Relaxed structures: P63/mmc Pt2Si3(0001) on Fm-3m Ir2P(111)

1 cell of Pt2Si3(0001) on 1 of Ir2P(111), with [1-210] along [10-1]; the film is strained by +0.2% and +0.2% in the plane and +0.0% along its normal. The learned potential PET-MAD placed the film on the substrate, for up to three pairs of terminations. DFT then relaxed up to 6 Å on each side of the interface, with the rest of the substrate held and the rest of the film rigid, and the same atoms of each slab alone.

The interface (8 Ir, 4 P, 4 Pt and 6 Si atoms), relaxed in r2SCAN+rVV10:
22
Lattice="3.911 0 0 -1.9555 3.387 0 0 0 36" pbc="T T F"
Ir 0.003 2.253 6.561
P -1.952 3.384 7.22
Ir 1.959 1.127 8.121
Ir -1.954 3.386 9.662
P 1.956 1.13 10.481
Ir 0 2.258 11.271
Ir 1.948 1.134 12.872
P -0.008 2.263 13.667
Ir 3.903 0.005 14.473
Ir -0.01 2.265 16.076
P 3.904 0.005 16.855
Ir 1.949 1.134 17.681
Pt 3.908 0.004 19.425
Si 1.954 1.132 20.147
Si 1.955 3.386 21.777
Pt 1.958 1.125 22.654
Si 0.016 2.258 23.994
Pt 1.99 1.13 25.362
Si 0.035 0.001 26.205
Si 1.98 1.125 27.763
Pt -1.932 3.384 28.704
Si 0.024 2.254 29.489

The slab of Fm-3m Ir2P(111) alone (8 Ir and 4 P atoms), relaxed in r2SCAN+rVV10:
12
Lattice="3.911 0 0 -1.9555 3.387 0 0 0 25.6" pbc="T T F"
Ir 0.003 2.253 7.293
P -1.952 3.384 7.952
Ir 1.959 1.127 8.853
Ir -1.954 3.386 10.393
P 1.956 1.13 11.212
Ir 0 2.258 12.002
Ir 1.963 1.124 13.614
P 0.004 2.256 14.394
Ir -1.951 3.384 15.224
Ir 0 2.258 16.786
P -1.954 3.386 17.607
Ir 1.955 1.129 18.307

The strained slab of P63/mmc Pt2Si3(0001) alone (4 Pt and 6 Si atoms), relaxed in r2SCAN+rVV10:
10
Lattice="3.911 0 0 -1.9555 3.387 0 0 0 23.04" pbc="T T F"
Pt 0.005 0.019 6.536
Si 1.952 1.153 7.156
Si 0.003 0.022 8.871
Pt 1.957 1.152 9.628
Si 0.001 2.279 10.997
Pt 1.961 1.145 12.347
Si 0.006 0.016 13.19
Si 1.952 1.141 14.748
Pt -0.005 0.012 15.689
Si -0.005 2.269 16.474

The interface (8 Ir, 4 P, 4 Pt and 6 Si atoms), relaxed in r2SCAN+rVV10:
22
Lattice="3.911 0 0 -1.9555 3.387 0 0 0 38.4" pbc="T T F"
Ir 0.003 2.253 7.696
P -1.952 3.384 8.355
Ir 1.959 1.127 9.255
Ir -1.954 3.386 10.796
P 1.956 1.13 11.615
Ir 0 2.258 12.405
Ir 1.957 1.128 14.018
P -0.001 2.259 14.788
Ir -1.955 3.387 15.606
Ir 0.002 2.256 17.286
P -1.952 3.383 17.912
Ir 1.954 1.131 18.988
Si 3.781 0.101 20.334
Pt 1.643 1.346 21.673
Si -0.285 2.456 22.561
Si 1.674 1.317 24.09
Pt -0.284 2.447 24.975
Si 3.668 0.172 26.34
Pt -0.245 2.432 27.699
Si 1.711 1.302 28.439
Si -0.248 2.427 30.18
Pt 1.708 1.299 30.769

The strained slab of P63/mmc Pt2Si3(0001) alone (4 Pt and 6 Si atoms), relaxed in r2SCAN+rVV10:
10
Lattice="3.911 0 0 -1.9555 3.387 0 0 0 23.04" pbc="T T F"
Si 3.643 0.185 6.627
Pt 1.688 1.314 7.362
Si -0.27 2.445 8.281
Si 1.669 1.323 9.865
Pt -0.295 2.457 10.675
Si 3.628 0.193 12.041
Pt -0.284 2.453 13.4
Si 1.671 1.323 14.14
Si -0.288 2.448 15.881
Pt 1.668 1.32 16.471

The interface (8 Ir, 4 P, 4 Pt and 6 Si atoms), relaxed in r2SCAN+rVV10:
22
Lattice="3.911 0 0 -1.9555 3.387 0 0 0 38.4" pbc="T T F"
Ir 0.003 2.253 7.675
P -1.952 3.384 8.334
Ir 1.959 1.127 9.235
Ir -1.954 3.386 10.776
P 1.956 1.13 11.595
Ir 0 2.258 12.385
Ir 1.958 1.127 13.993
P 0.002 2.259 14.775
Ir 1.958 3.382 15.587
Ir 0 2.249 17.207
P 1.962 3.364 17.934
Ir 1.955 1.225 18.903
Si 0.014 1.722 20.332
Pt 2.037 0.429 21.487
Si 1.995 2.919 22.698
Pt 1.795 0.87 24.14
Si -0.14 1.977 24.985
Si 1.835 0.78 26.54
Pt -0.121 1.908 27.399
Si 1.849 3.054 28.874
Pt -0.103 1.93 30.114
Si 1.852 0.802 30.783

The strained slab of P63/mmc Pt2Si3(0001) alone (4 Pt and 6 Si atoms), relaxed in r2SCAN+rVV10:
10
Lattice="3.911 0 0 -1.9555 3.387 0 0 0 23.04" pbc="T T F"
Si 0.386 1.66 6.532
Pt 2.364 0.518 7.187
Si 2.274 2.827 8.39
Pt 1.818 0.835 9.882
Si -0.098 1.94 10.735
Si 1.894 0.775 12.28
Pt -0.063 1.903 13.138
Si 1.907 3.05 14.614
Pt -0.045 1.926 15.854
Si 1.91 0.797 16.523
